Relaxed crystal structures

CuAlSiSe4 (I-4), relaxed in r2SCAN+rVV10:
{"group": "I-4", "cell": {"a": 5.579, "c": 10.258}, "sites": [["Cu", "2a", 0, 0, 0], ["Al", "2b", 0, 0, 0.5], ["Si", "2c", 0, 0.5, 0.25], ["Se", "8g", 0.2476, 0.2515, 0.366]]}

CuAlSnTe4 (I-4), relaxed in r2SCAN+rVV10:
{"group": "I-4", "cell": {"a": 6.005, "c": 12.02}, "sites": [["Cu", "2a", 0, 0, 0], ["Al", "2b", 0, 0, 0.5], ["Sn", "2c", 0, 0.5, 0.25], ["Te", "8g", 0.28, 0.2277, 0.3755]]}

TlCuSiTe4 (I-4), relaxed in r2SCAN+rVV10:
{"group": "I-4", "cell": {"a": 5.913, "c": 12.185}, "sites": [["Cu", "2a", 0, 0, 0], ["Si", "2b", 0, 0, 0.5], ["Tl", "2c", 0, 0.5, 0.25], ["Te", "8g", 0.2826, 0.208, 0.3795]]}

CuAlGeSe4 (I-4), relaxed in r2SCAN+rVV10:
{"group": "I-4", "cell": {"a": 5.343, "c": 11.206}, "sites": [["Ge", "2a", 0, 0, 0], ["Al", "2b", 0, 0, 0.5], ["Cu", "2c", 0, 0.5, 0.25], ["Se", "8g", 0.2671, 0.2374, 0.3675]]}
